Relaxed surfaces of WAl15O24 (R32)

Miller indices refer to the conventional cell with roughly a = 9.6 Å, c = 26.1 Å. A slab's termination, or an adsorbate's site, needn't be the most stable one. Unless it was free, the lattice is the bulk crystal's, which may come from another functional.

A (0001) slab (60 Al, 96 O and 4 W atoms), relaxed in r2SCAN with the first 80 atoms held:
160
Lattice="9.6257 0 0 -4.8128 8.3361 0 0 0 31.774" pbc="T T F"
Al 0.004 2.761 11.859
Al 4.813 2.779 11.859
Al -2.424 6.952 11.859
Al 2.42 6.96 11.859
O 1.461 -0.001 12.684
O 6.295 0.032 12.671
O -0.73 1.266 12.684
O 4.075 1.308 12.706
O 1.693 2.868 12.671
O 6.455 2.875 12.706
O -1.007 4.066 12.706
O 3.909 4.153 12.706
O 1.795 5.431 12.706
O 6.45 5.435 12.671
O 4.081 7.071 12.684
O -0.788 7.175 12.706
Al 2.396 1.374 13.535
Al 7.237 1.388 13.535
Al 4.805 5.574 13.535
W 0 5.557 13.701
Al 0 0 14.005
Al 4.811 0.111 14.02
Al 2.503 4.114 14.02
Al 7.124 4.111 14.02
O 3.139 0.12 14.87
O 7.99 0.152 14.863
O 0.949 1.34 14.863
O 5.762 1.438 14.877
O 3.178 2.627 14.877
O 7.952 2.659 14.87
O 0.892 4.012 14.87
O 5.499 4.271 14.877
O -1.785 5.557 14.87
O 3.347 5.557 14.87
O 5.499 6.844 14.863
O 0.892 7.103 14.87
Al -0.002 2.668 15.72
Al 4.813 2.779 15.735
Al -2.501 7.003 15.72
Al 2.503 7.001 15.72
W 0 5.557 16.039
Al 2.425 1.391 16.205
Al 7.209 1.404 16.205
Al 4.805 5.541 16.205
O -0.738 1.47 17.034
O -0.788 3.94 17.034
O 1.795 5.684 17.034
O -1.007 7.048 17.034
O 3.909 6.962 17.034
O -3.17 8.24 17.034
O 4.083 1.513 17.055
O 1.482 2.746 17.068
O 6.274 2.779 17.055
O 4.081 4.044 17.055
O -3.176 5.679 17.068
O 1.693 8.247 17.068
Al 0 0 17.881
Al 4.817 0.018 17.881
Al 2.42 4.155 17.881
Al 7.202 4.163 17.881
Al -0.002 2.765 18.37
Al 4.813 2.779 18.391
Al -2.418 6.955 18.37
Al 2.419 6.952 18.37
O 3.331 0 19.204
O 8.162 0 19.204
O 0.732 1.268 19.204
O 5.542 1.28 19.232
O -1.666 2.885 19.204
O 3.15 2.897 19.232
O 0.934 4.176 19.177
O 5.747 4.16 19.232
O -1.663 5.439 19.177
O 3.147 5.451 19.204
O -4.081 7.068 19.204
O 0.729 7.057 19.177
Al 2.395 1.381 20.039
Al 7.232 1.384 20.039
Al 0 5.557 20.018
Al 4.811 5.571 20.039
W 0 0 7.672
O 1.782 0.039 8.339
Al 4.813 0.002 8.266
O 8.7 1.524 8.339
Al 2.408 4.167 8.266
Al 7.217 4.167 8.266
O 3.956 6.773 8.339
O 6.512 0.032 8.383
O 3.938 1.45 8.386
O 1.585 2.681 8.383
O 6.401 2.686 8.386
O -0.72 4.22 8.415
O 4.099 4.2 8.386
O 1.518 5.603 8.415
O 6.342 5.623 8.383
O -0.798 6.85 8.415
Al 4.813 2.779 9.241
Al -0.001 2.786 9.264
Al -2.399 6.944 9.264
Al 2.401 6.942 9.264
Al 2.408 1.396 9.523
Al 7.213 1.387 9.523
Al 0 5.557 9.538
Al 4.818 5.553 9.523
O 0.74 1.493 10.504
O 5.549 1.482 10.514
O -1.505 2.774 10.516
O 3.322 2.789 10.514
O 0.746 4.073 10.549
O 5.567 4.065 10.514
O 3.163 5.646 10.516
O -1.658 5.654 10.549
O -3.89 6.949 10.504
O 0.913 6.945 10.549
O 3.15 8.23 10.504
O -1.658 8.252 10.516
Al 0 0 11.341
Al 4.812 0.014 11.397
Al 2.419 4.162 11.397
Al 7.208 4.16 11.397
Al 0 0 20.513
Al -2.385 4.17 20.503
Al 2.393 4.186 20.503
Al -0.009 8.316 20.503
O 3.822 1.298 21.349
O 6.59 2.661 21.349
O 4.026 4.377 21.349
O 1.63 0.088 21.396
O 6.451 0.103 21.4
O 8.735 1.367 21.396
O 1.676 2.698 21.4
O -0.733 4.268 21.357
O 6.311 5.536 21.4
O 1.483 5.568 21.357
O -0.751 6.837 21.357
O 4.074 6.881 21.396
Al -0.004 2.784 22.383
Al -2.4 6.947 22.383
Al 2.403 6.941 22.383
W 4.813 2.779 22.462
Al 0 5.557 22.618
Al 2.376 1.38 22.68
Al 7.242 1.368 22.68
Al 4.82 5.588 22.68
O 0.785 1.492 23.52
O -1.533 2.737 23.513
O 0.684 4.141 23.509
O 3.209 5.639 23.513
O -1.569 5.673 23.509
O -3.913 6.91 23.52
O 0.885 6.858 23.509
O -1.676 8.295 23.513
O 3.128 8.27 23.52
Al 0 0 23.603
O 5.72 1.39 23.715
O 3.157 2.688 23.715
Al -2.366 4.199 23.727
Al 2.36 4.187 23.727
O 5.562 4.259 23.715
Al 0.007 8.286 23.727

A (10-14) slab (60 Al, 96 O and 4 W atoms), relaxed in r2SCAN:
160
Lattice="9.6257 0 0 0 14.0958 0 0 0 25.1137" pbc="T T F"
O 5.587 5.163 7.238
O 3.751 8.111 7.354
O 8.447 8.668 7.354
O 1.037 12.33 7.488
Al 4.534 6.459 7.613
O 6.252 10.439 7.942
O 3.432 13.975 7.93
O 2.834 5.899 7.951
O 8.051 5.909 8.135
O 1.478 9.574 8.093
O 6.586 2.517 8.226
O 7.906 13.354 8.234
O 1.787 2.712 8.283
Al 6.797 4.539 8.336
Al 7.534 7.602 8.301
Al 2.228 7.873 8.342
Al 2.058 11.251 8.342
Al 2.398 1.014 8.638
O 5.791 7.449 8.628
Al 9.397 9.359 8.603
Al 2.615 4.317 8.731
W 4.782 9.345 8.672
O 3.827 11.308 8.733
Al 7.227 11.636 8.653
Al 7.216 0.835 8.751
Al 0.05 12.912 8.773
Al 4.438 13.016 8.971
O 0.71 0.555 9.083
Al 9.509 5.635 9.108
O 0.672 7.275 9.073
O 8.848 11.058 9.149
Al 5.051 2.217 9.166
Al 0.221 2.345 9.211
O 4.175 3.71 9.182
O 9.027 3.871 9.171
O 5.561 0.42 9.259
O 3.078 8.487 9.839
O 8.178 8.449 9.912
O 1.474 4.882 10.024
O 6.394 4.854 10.045
O 1.457 12.014 9.988
O 3.392 1.424 10.108
O 8.25 1.449 10.081
O 6.233 12.149 10.056
W 4.866 7.756 10.617
O 3.985 5.892 10.681
O 8.932 5.915 10.824
O 0.722 9.483 10.751
O 5.718 9.725 10.775
O 4.034 13.028 10.787
O 8.913 13.043 10.794
O 0.799 2.403 10.937
O 5.617 2.392 10.881
Al 4.853 4.271 10.896
Al 0.036 7.699 10.91
Al 0.027 11.18 10.94
Al 4.901 11.287 11.133
Al 0.01 0.582 11.208
Al 4.844 0.605 11.179
Al 0.041 4.115 11.185
Al 2.375 9.076 11.418
Al 7.308 9.101 11.434
Al 2.432 5.53 11.504
Al 7.256 5.494 11.487
Al 2.38 12.553 11.493
Al 2.494 2.015 11.642
Al 7.253 2.012 11.631
Al 7.281 12.611 11.557
O 1.668 7.227 11.71
O 6.628 7.25 11.676
O 3.201 10.766 11.682
O 1.697 0.161 11.794
O 6.522 0.181 11.824
O 3.19 3.712 11.771
O 8.02 3.663 11.829
O 8.003 10.811 11.756
O 3.87 8.295 12.439
O 5.795 4.731 12.502
O 8.733 8.276 12.471
O 0.978 11.695 12.498
O 3.92 1.148 12.64
O 0.982 4.693 12.609
O 5.79 11.824 12.614
O 8.683 1.129 12.673
O 8.002 5.711 13.34
O 3.207 5.761 13.282
O 1.709 9.243 13.287
O 6.51 9.262 13.318
O 1.815 2.174 13.435
O 6.481 2.196 13.402
O 3.19 12.709 13.355
O 8.014 12.753 13.429
Al 2.44 7.412 13.48
Al 7.307 7.409 13.469
Al 2.443 3.93 13.624
Al 7.245 3.893 13.607
Al 2.468 10.909 13.554
Al 7.193 10.967 13.618
Al 2.495 0.323 13.678
Al 7.188 0.348 13.693
Al 4.853 5.309 13.926
Al 0.031 8.819 13.932
Al 4.822 8.842 13.903
Al 0.089 12.233 13.978
Al 4.849 1.724 14.201
Al 0.04 5.153 14.215
O 0.805 7.031 14.23
O 5.612 7.021 14.174
Al 4.84 12.339 14.171
O 4.119 3.509 14.287
O 4.101 10.477 14.317
O 8.847 10.491 14.324
O 0.905 13.795 14.336
O 8.797 3.532 14.431
O 5.534 14.037 14.361
W 0.053 1.668 14.494
O 3.437 7.975 15.03
O 8.205 8 15.003
O 6.287 4.542 15.087
O 1.582 4.57 15.066
O 1.42 11.37 15.055
O 6.27 11.505 15.123
O 3.365 0.975 15.199
O 7.891 0.936 15.272
O 4.214 5.553 15.94
O 8.988 5.713 15.929
Al 5.034 7.079 15.901
Al 0.238 7.206 15.945
O 0.749 9.004 15.853
O 5.485 2.148 16.038
Al 4.696 3.789 16.003
O 5.522 8.869 16.028
O 4.035 12.462 15.962
Al 9.25 10.504 16.14
Al 4.863 10.607 16.338
W 9.595 0.079 16.439
Al 7.428 5.107 16.38
Al 2.403 8.589 16.36
O 8.64 12.211 16.379
Al 4.584 0.065 16.508
O 0.978 1.975 16.483
Al 7.211 8.41 16.474
Al 2.414 11.884 16.458
Al 7.041 1.551 16.769
Al 2.721 1.822 16.81
Al 1.984 4.885 16.775
O 6.6 6.712 16.828
Al 6.871 12.268 16.769
O 1.773 6.907 16.885
O 3.093 10.165 16.878
O 3.238 3.514 16.976
O 6.291 13.945 17.018
O 7.647 3.525 17.16
O 8.245 9.545 17.181
O 1.44 13.08 17.17
Al 9.347 2.965 17.498
O 5.85 11.19 17.623
O 3.634 0.755 17.757
O 8.564 1.313 17.757
O 0.774 4.26 17.873

A (01-12) slab (60 Al, 96 O and 4 W atoms), relaxed in r2SCAN with the first 65 atoms held:
160
Lattice="9.6257 0 0 0 10.2975 0 0 0 27.6678" pbc="T T F"
O 8.838 0.949 11.201
Al 0 4.334 11.45
Al 4.811 4.359 11.449
Al 2.42 1.778 11.477
Al 7.202 1.782 11.47
Al 2.396 6.916 11.472
Al 7.237 6.923 11.461
Al 4.813 9.526 11.477
Al 9.624 9.454 11.562
O 6.295 5.465 12.136
O 5.762 8.08 12.143
O 1.482 0.334 12.224
O 6.274 0.341 12.189
O 0.934 2.881 12.158
O 5.747 2.918 12.202
O 1.461 5.458 12.171
O 0.949 8.016 12.218
Al 4.811 6.643 12.798
Al 9.624 1.439 12.911
Al 4.813 1.464 12.911
Al 2.389 4.016 12.89
Al 7.232 4.021 12.884
Al 0 6.57 12.883
Al 2.425 9.173 12.9
Al 7.209 9.18 12.888
O 4.025 4.85 13.159
O 8.894 4.776 13.236
O 3.139 7.363 13.249
O 7.99 7.374 13.218
O 3.15 2.236 13.265
O 7.96 2.207 13.26
O 8.887 9.914 13.28
O 4.083 9.954 13.256
O 5.705 6.633 14.388
O 0.732 1.334 14.622
O 5.542 1.364 14.627
O 1.637 3.882 14.605
O 6.608 3.908 14.628
O 0.686 6.487 14.602
O 1.642 9.068 14.598
O 6.506 9.101 14.612
Al 2.312 7.294 14.93
Al 7.316 7.293 14.933
Al 2.395 2.098 14.977
Al 7.232 2.099 14.975
Al 9.618 4.683 14.955
Al 0 9.833 14.975
Al 4.817 9.843 14.96
W 4.813 4.814 15.058
O 3.806 8.425 15.602
O 3.331 0.65 15.689
O 8.162 0.65 15.689
O 8.721 3.219 15.703
O 3.028 5.799 15.689
O 8.16 5.799 15.689
O 8.721 8.378 15.675
O 3.806 3.172 15.776
W 4.813 6.783 16.32
Al 0 1.764 16.403
Al 4.817 1.755 16.419
Al 2.312 4.303 16.448
Al 7.316 4.304 16.445
Al 9.618 6.914 16.424
Al 2.395 9.5 16.401
Al 7.232 9.498 16.404
O 0.965 0.728 7.252
O 5.464 0.588 7.645
O 6.363 3.173 7.629
W 0.05 9.324 7.633
O 1.654 3.199 7.695
O 0.766 5.731 7.688
O 5.554 5.726 7.681
O 1.627 8.259 7.672
O 6.354 8.267 7.681
Al 2.368 1.548 8.024
Al 6.939 1.512 7.986
Al 0.132 4.045 8.057
Al 4.914 4.062 8.083
Al 2.273 6.568 8.12
Al 7.049 6.606 8.063
Al 4.897 9.195 8.075
O 8.615 2.587 8.405
O 7.916 10.291 8.392
O 8.608 7.673 8.55
O 3.879 2.564 8.576
O 3.343 5.125 8.605
O 8.14 5.129 8.575
O 3.826 7.701 8.594
O 3.302 10.266 8.594
W 9.624 0.912 9.204
Al 7.219 3.679 9.32
Al 4.793 6.277 9.348
Al 9.572 6.27 9.339
Al 7.181 8.802 9.336
Al 4.772 1.1 9.368
Al 2.404 3.687 9.375
Al 2.41 8.825 9.41
O 1.77 1.839 9.787
O 6.463 1.851 9.776
O 0.721 4.393 9.794
O 5.549 4.413 9.794
O 1.647 6.977 9.807
O 6.461 6.992 9.805
O 5.527 9.583 9.796
O 0.871 9.508 10.003
O 4.077 1.018 11.098
O 3.152 3.585 11.079
O 7.967 3.553 11.055
O 8.881 6.145 11.07
O 4.066 6.18 11.053
O 3.176 8.717 11.113
O 7.963 8.73 11.057
O 1.632 2.537 16.82
O 6.502 2.501 16.802
O 0.695 5.108 16.815
O 1.629 7.718 16.797
O 6.595 7.696 16.788
O 5.55 10.239 16.779
O 0.746 10.273 16.787
O 5.7 4.969 17.033
O 4.082 1.688 18.083
O 8.891 1.704 18.077
O 3.138 4.268 18.095
O 8.001 4.251 18.12
O 8.875 6.851 18.091
O 3.154 9.409 18.064
O 7.976 9.445 18.068
O 3.996 6.783 18.167
Al 2.403 2.43 18.536
Al 7.211 2.418 18.547
Al 2.356 7.586 18.536
Al 4.835 10.138 18.519
Al 0.025 10.168 18.518
Al 0.019 5.014 18.558
Al 7.195 7.57 18.554
Al 4.833 4.95 18.652
O 1.474 0.985 19.29
O 6.282 0.965 19.296
O 0.951 3.567 19.325
O 1.447 6.138 19.311
O 0.941 8.715 19.293
O 5.748 8.682 19.27
O 5.773 3.523 19.377
O 6.264 6.127 19.369
Al 4.674 2.054 19.815
Al 9.497 2.081 19.801
Al 2.527 4.645 19.821
Al 7.379 4.641 19.837
Al 4.646 7.216 19.84
Al 9.478 7.24 19.807
Al 2.552 9.804 19.792
Al 7.38 9.813 19.785
O 4.042 0.385 20.199
O 8.862 0.407 20.197
O 3.193 2.963 20.203
O 8.019 2.966 20.228
O 8.845 5.566 20.227
O 3.17 8.135 20.219
O 7.995 8.142 20.202
O 4.011 5.528 20.276

A (10-11) slab (60 Al, 96 O and 4 W atoms), relaxed in r2SCAN with the first 72 atoms held:
160
Lattice="9.6257 0 0 -4.8128 9.1036 0 0 0 30.2944" pbc="T T F"
Al 0.004 4.546 11.832
Al 4.813 4.54 11.815
Al -2.417 9.098 11.797
Al 2.425 9.102 11.81
O -1.482 3.28 12.219
O 3.349 3.28 12.219
O -3.864 7.823 12.17
O 0.949 7.84 12.268
Al 0.004 2.014 12.606
Al 4.813 2.019 12.623
Al -2.388 6.56 12.628
Al 2.396 6.564 12.641
O 6.455 1.242 12.973
O 1.693 1.273 12.956
O -0.73 5.788 13.004
O 4.075 5.795 12.957
O 0.729 3.644 13.446
O 5.545 3.667 13.427
O -1.635 8.202 13.4
O 3.139 8.219 13.428
Al 4.811 7.413 13.696
Al 2.419 2.907 13.792
Al 7.208 2.906 13.789
Al 0 7.432 13.806
O 8.618 1.606 14.108
O 3.909 1.632 14.191
O 1.461 6.174 14.21
O 6.295 6.152 14.182
Al 2.503 0.369 14.555
Al 7.124 0.368 14.552
Al 0 4.903 14.617
Al 4.811 4.918 14.597
O -3.92 8.632 14.716
O -1.663 4.138 14.986
O 3.147 4.16 14.966
O 0.686 8.704 14.965
O 4.025 6.549 15.308
O 1.795 2.022 15.407
O 6.45 2.056 15.401
O -0.731 6.56 15.414
W 0 1.113 15.831
Al 4.805 1.276 15.796
Al -2.393 5.808 15.772
Al 2.389 5.811 15.779
O 3.347 0 16.188
O 7.841 0 16.188
O 0.934 4.523 16.189
O 5.747 4.58 16.188
W 4.813 7.99 16.545
Al 2.42 3.295 16.605
Al 7.202 3.293 16.597
Al -0.008 7.827 16.58
O 4.081 2.543 16.962
O 1.637 7.047 16.976
O -3.018 7.081 16.97
O -0.788 2.555 17.068
O 5.499 0.399 17.411
O -1.666 4.943 17.41
O 3.15 4.966 17.391
O 0.892 0.472 17.66
Al -0.002 4.185 17.779
Al 4.813 4.201 17.76
Al -2.31 8.735 17.822
Al 2.312 8.736 17.825
O 6.274 2.929 18.167
O 1.482 2.952 18.194
O -0.904 7.471 18.186
O 3.806 7.498 18.269
Al 4.813 1.672 18.57
Al -2.393 6.196 18.585
Al 2.395 6.197 18.588
Al -0.002 1.691 18.68
O -1.144 4.066 7.166
O 3.906 3.889 7.43
O 1.696 8.421 7.431
O -3.419 8.46 7.398
W 0.104 7.457 7.672
Al 2.511 3.218 8.145
Al 7.185 3.299 8.093
Al 4.806 7.808 8.124
O 6.052 1.943 8.206
O 1.264 1.958 8.206
W -0.148 5.238 8.23
O 3.609 6.497 8.236
O -1.552 6.639 8.405
Al 2.193 0.378 8.558
Al 7.031 0.489 8.625
Al 4.567 4.987 8.598
O 3.957 0.149 8.911
O 8.786 0.121 8.916
O 6.324 4.632 8.924
O 1.657 4.567 9.013
O 8.109 2.588 9.475
O 0.77 7.004 9.541
O 3.259 2.556 9.624
O 5.58 7.088 9.601
Al 0.073 1.718 9.712
Al 4.802 1.659 9.747
Al 2.461 6.221 9.757
Al -2.49 6.217 9.886
O 1.411 0.397 10.236
O 6.234 0.35 10.245
O -1.012 4.98 10.319
O 3.841 4.959 10.283
Al 2.402 3.703 10.737
Al 7.26 3.687 10.724
Al -0.018 8.241 10.7
Al 4.803 8.269 10.723
O 0.742 2.917 11.007
O 5.591 2.906 10.982
O -1.671 7.478 11.019
O 3.133 7.485 10.98
O 8.873 0.768 11.437
O 4.074 0.754 11.455
O 1.662 5.318 11.476
O 6.457 5.314 11.466
O 5.567 5.457 18.919
O 3.199 0.904 18.981
O 7.965 0.894 18.963
O 0.754 5.434 18.953
O 4.083 3.288 19.401
O -3.118 7.808 19.437
O 1.642 7.836 19.426
O -0.736 3.274 19.458
Al 7.202 2.519 19.64
Al 2.42 2.518 19.661
Al -0.003 7.052 19.669
Al 4.824 7.055 19.673
O 5.835 1.268 20.147
O -1.387 5.798 20.146
O 3.422 5.791 20.147
O 1.039 1.276 20.209
Al 0.018 4.498 20.695
Al 4.822 4.493 20.678
Al -2.396 9.049 20.705
Al 2.43 9.054 20.692
O 1.627 3.667 20.839
O 6.428 3.662 20.814
O -0.801 8.199 20.831
O 4.015 8.195 20.834
O 0.9 6.077 21.524
O 5.712 6.077 21.515
O 3.322 1.516 21.552
O 8.141 1.509 21.566
Al 5.097 1.207 21.835
Al 2.679 5.738 21.827
Al -2.133 5.756 21.829
Al 0.291 1.214 21.889
O -1.185 4.23 22.178
O 3.648 4.222 22.173
O -3.601 8.774 22.204
O 1.221 8.78 22.173
Al 2.449 2.92 22.298
Al 7.248 2.921 22.28
Al 0.02 7.475 22.288
Al 4.823 7.467 22.293
O 1.03 2.298 23.014
O 5.824 2.289 22.973
O -1.404 6.829 22.977
O 3.401 6.814 22.978
